Relaxed surfaces of Ce2Ni2Rh4B (I4/mmm)

Miller indices refer to the conventional cell with roughly a = 5.8 Å, c = 8.0 Å. A slab's termination, or an adsorbate's site, needn't be the most stable one. Unless it was free, the lattice is the bulk crystal's, which may come from another functional.

A (001) slab with N added as an adsorbate (2 B, 4 Ce, 1 N, 4 Ni and 8 Rh atoms), relaxed in r2SCAN with the first 11 atoms held:
19
Lattice="5.7935 0 0 0 5.7935 0 0 0 23.4728" pbc="T T F"
Ce 0 2.897 6.827
Ni 2.897 2.897 7.144
B 0 0 8.36
Rh 1.492 1.413 8.521
Rh 4.302 1.413 8.521
Rh 1.492 4.381 8.521
Rh 4.302 4.381 8.521
Ce 0 2.897 10.442
Ni 0 0 10.475
Ce 2.897 0 10.531
Ni 2.897 2.897 10.497
Rh 1.346 1.351 12.436
Rh 4.448 1.351 12.436
Rh 1.429 4.235 12.376
Rh 4.365 4.235 12.376
B 2.897 2.872 12.961
Ni 0 5.607 13.816
N 2.897 1.791 13.853
Ce 2.897 5.431 14.372

A (001) slab with N added as an adsorbate (2 B, 4 Ce, 1 N, 4 Ni and 8 Rh atoms), relaxed in r2SCAN with the first 11 atoms held:
19
Lattice="5.7935 0 0 0 5.7935 0 0 0 23.4728" pbc="T T F"
Ce 0 2.897 6.827
Ni 2.897 2.897 7.144
B 0 0 8.36
Rh 1.492 1.413 8.521
Rh 4.302 1.413 8.521
Rh 1.492 4.381 8.521
Rh 4.302 4.381 8.521
Ce 0 2.897 10.442
Ni 0 0 10.475
Ce 2.897 0 10.531
Ni 2.897 2.897 10.497
Rh 4.314 1.493 12.361
Rh 4.314 4.3 12.361
Rh 1.348 1.469 12.509
Rh 1.348 4.325 12.509
B 3.072 2.897 13.233
Ni 5.6 0 13.744
N 1.98 2.897 14.059
Ce 2.793 0 14.217

A (001) slab (2 B, 4 Ce, 4 Ni and 8 Rh atoms), relaxed in r2SCAN with the first 11 atoms held:
18
Lattice="5.7935 0 0 0 5.7935 0 0 0 23.4728" pbc="T T F"
Ce 0 2.897 6.827
Ni 2.897 2.897 7.144
B 0 0 8.36
Rh 1.492 1.413 8.521
Rh 4.302 1.413 8.521
Rh 1.492 4.381 8.521
Rh 4.302 4.381 8.521
Ce 0 2.897 10.442
Ni 0 0 10.475
Ce 2.897 0 10.531
Ni 2.897 2.897 10.497
Rh 1.404 1.484 12.449
Rh 4.39 1.484 12.449
Rh 1.404 4.306 12.449
Rh 4.389 4.306 12.449
B 2.897 2.895 12.608
Ni 0 5.791 13.823
Ce 2.897 5.791 14.143

A (001) slab with O added as an adsorbate (2 B, 4 Ce, 4 Ni, 1 O and 8 Rh atoms), relaxed in r2SCAN with the first 11 atoms held:
19
Lattice="5.7935 0 0 0 5.7935 0 0 0 23.4728" pbc="T T F"
Ce 0 2.897 6.827
Ni 2.897 2.897 7.144
B 0 0 8.36
Rh 1.492 1.413 8.521
Rh 4.302 1.413 8.521
Rh 1.492 4.381 8.521
Rh 4.302 4.381 8.521
Ce 0 2.897 10.442
Ni 0 0 10.475
Ce 2.897 0 10.531
Ni 2.897 2.897 10.497
Rh 1.437 1.468 12.364
Rh 4.422 1.45 12.414
Rh 1.437 4.328 12.364
Rh 4.421 4.346 12.415
B 2.929 2.898 12.57
Ni 0.042 0.002 13.947
Ce 2.959 0.002 14.375
O 1.246 5.793 15.324

A (001) slab with O added as an adsorbate (2 B, 4 Ce, 4 Ni, 1 O and 8 Rh atoms), relaxed in r2SCAN with the first 11 atoms held:
19
Lattice="5.7935 0 0 0 5.7935 0 0 0 23.4728" pbc="T T F"
Ce 0 2.897 6.827
Ni 2.897 2.897 7.144
B 0 0 8.36
Rh 1.492 1.413 8.521
Rh 4.302 1.413 8.521
Rh 1.492 4.381 8.521
Rh 4.302 4.381 8.521
Ce 0 2.897 10.442
Ni 0 0 10.475
Ce 2.897 0 10.531
Ni 2.897 2.897 10.497
Rh 1.465 4.263 12.312
Rh 4.328 4.263 12.312
Rh 1.51 1.55 12.44
Rh 4.283 1.55 12.44
B 2.897 2.854 13.504
Ni 0 5.789 13.485
Ce 2.897 5.536 14.273
O 2.897 3.286 14.769

A (001) slab with O added as an adsorbate (2 B, 4 Ce, 4 Ni, 1 O and 8 Rh atoms), relaxed in r2SCAN with the first 11 atoms held:
19
Lattice="5.7935 0 0 0 5.7935 0 0 0 23.4728" pbc="T T F"
Ce 0 2.897 6.827
Ni 2.897 2.897 7.144
B 0 0 8.36
Rh 1.492 1.413 8.521
Rh 4.302 1.413 8.521
Rh 1.492 4.381 8.521
Rh 4.302 4.381 8.521
Ce 0 2.897 10.442
Ni 0 0 10.475
Ce 2.897 0 10.531
Ni 2.897 2.897 10.497
Rh 1.493 1.536 12.379
Rh 4.299 1.536 12.379
Rh 1.493 4.258 12.379
Rh 4.299 4.258 12.379
Ni 0 0 13.493
B 2.897 2.897 13.496
Ce 2.895 0 14.245
O 2.895 2.897 14.8

A (001) slab (2 B, 4 Ce, 4 Ni and 8 Rh atoms), relaxed in HSE06+D4 with the first 11 atoms held:
18
Lattice="5.7935 0 0 0 5.7935 0 0 0 23.4728" pbc="T T F"
Ce 0 2.897 6.827
Ni 2.897 2.897 7.144
B 0 0 8.36
Rh 1.492 1.413 8.521
Rh 4.302 1.413 8.521
Rh 1.492 4.381 8.521
Rh 4.302 4.381 8.521
Ce 0 2.897 10.442
Ni 0 0 10.475
Ce 2.897 0 10.531
Ni 2.897 2.897 10.497
Rh 1.416 1.483 12.395
Rh 4.378 1.483 12.395
Rh 1.416 4.31 12.395
Rh 4.378 4.31 12.395
B 2.897 2.897 12.527
Ni 0 0 13.814
Ce 2.897 0 14.005

A (001) slab with N added as an adsorbate (2 B, 4 Ce, 1 N, 4 Ni and 8 Rh atoms), relaxed in HSE06+D4 with the first 11 atoms held:
19
Lattice="5.7935 0 0 0 5.7935 0 0 0 23.4728" pbc="T T F"
Ce 0 2.897 6.827
Ni 2.897 2.897 7.144
B 0 0 8.36
Rh 1.492 1.413 8.521
Rh 4.302 1.413 8.521
Rh 1.492 4.381 8.521
Rh 4.302 4.381 8.521
Ce 0 2.897 10.442
Ni 0 0 10.475
Ce 2.897 0 10.531
Ni 2.897 2.897 10.497
Rh 1.428 4.256 12.329
Rh 4.366 4.256 12.329
Rh 1.338 1.357 12.374
Rh 4.456 1.357 12.374
B 2.897 2.864 12.811
N 2.897 1.785 13.715
Ni 0 5.628 13.826
Ce 2.897 5.454 14.198

A (001) slab with O added as an adsorbate (2 B, 4 Ce, 4 Ni, 1 O and 8 Rh atoms), relaxed in HSE06+D4 with the first 11 atoms held:
19
Lattice="5.7935 0 0 0 5.7935 0 0 0 23.4728" pbc="T T F"
Ce 0 2.897 6.827
Ni 2.897 2.897 7.144
B 0 0 8.36
Rh 1.492 1.413 8.521
Rh 4.302 1.413 8.521
Rh 1.492 4.381 8.521
Rh 4.302 4.381 8.521
Ce 0 2.897 10.442
Ni 0 0 10.475
Ce 2.897 0 10.531
Ni 2.897 2.897 10.497
Rh 1.459 1.475 12.321
Rh 1.459 4.318 12.321
Rh 4.431 1.475 12.378
Rh 4.431 4.318 12.377
B 2.931 2.896 12.498
Ni 0.048 5.792 13.878
Ce 2.945 5.792 14.243
O 1.307 5.792 15.203
